Relaxed point defects in Hg2CrO5 (C2/m)

Each is one defect in a periodic cell, named by the atoms that it adds and removes. Nearby atoms may have rearranged, and its site needn't be the most stable one. Unless it was free, the lattice is the bulk crystal's, which may come from another functional.

One O vacancy (Cr8Hg16O39), relaxed in r2SCAN:
63
Lattice="-4.2384 7.0283 6.7705 4.2384 7.0283 -6.7705 -19.2837 0 12.8508" pbc="T T T"
O -1.109 7.028 -3.047
O 1.155 4.68 -1.945
O 1.155 9.376 -1.945
Hg 0.371 7.028 -1.657
Hg -2.754 5.269 -0.132
Hg -2.754 8.788 -0.132
O -1.639 7.028 0.013
O -4.366 7.028 1.095
O -6.661 5.692 1.506
O -6.661 8.365 1.506
O -1.286 2.119 1.87
Cr -5.777 7.028 1.915
O -1.286 11.937 1.87
O -4.227 3.769 2.848
O -4.227 10.288 2.848
O -5.494 7.028 3.529
Cr -9.402 7.028 4.014
Cr -3.993 3.648 4.482
O -8.579 5.698 4.536
O -8.579 8.359 4.536
Cr -3.993 10.409 4.482
O -10.89 7.028 4.624
Hg -9.444 3.533 4.759
Hg -9.444 10.524 4.759
Hg -3.655 7.028 4.887
O -5.416 3.503 5.224
O -5.416 10.554 5.224
O -11.297 3.633 6.396
O -11.297 10.423 6.396
O -8.059 3.545 6.473
Hg -6.892 5.292 6.49
Hg -6.892 8.764 6.49
O -8.059 10.511 6.473
Hg -12.423 5.664 6.616
O -5.706 7.028 6.562
Hg -12.423 8.393 6.616
O -13.931 3.815 7.554
O -13.931 10.242 7.554
Hg -15.311 7.028 7.68
Hg -9.959 3.462 8.108
O -8.298 7.028 8.092
Hg -9.959 10.595 8.108
Cr -15.344 3.647 8.341
Cr -15.344 10.41 8.341
O -10.595 5.706 8.358
O -10.595 8.35 8.358
Cr -9.736 7.028 8.822
O -13.825 7.028 9.165
O -15.107 3.635 9.985
O -15.107 10.422 9.985
Cr -13.619 7.028 10.84
O -18.218 2.015 11.157
O -18.218 12.041 11.157
O -12.77 5.696 11.291
O -12.77 8.361 11.291
O -15.053 7.028 11.582
O -17.609 7.028 12.82
Hg -16.555 5.194 12.979
Hg -16.555 8.863 12.979
Hg -19.553 7.028 14.532
O -20.32 4.773 14.639
O -20.32 9.284 14.639
O -17.971 7.028 15.878
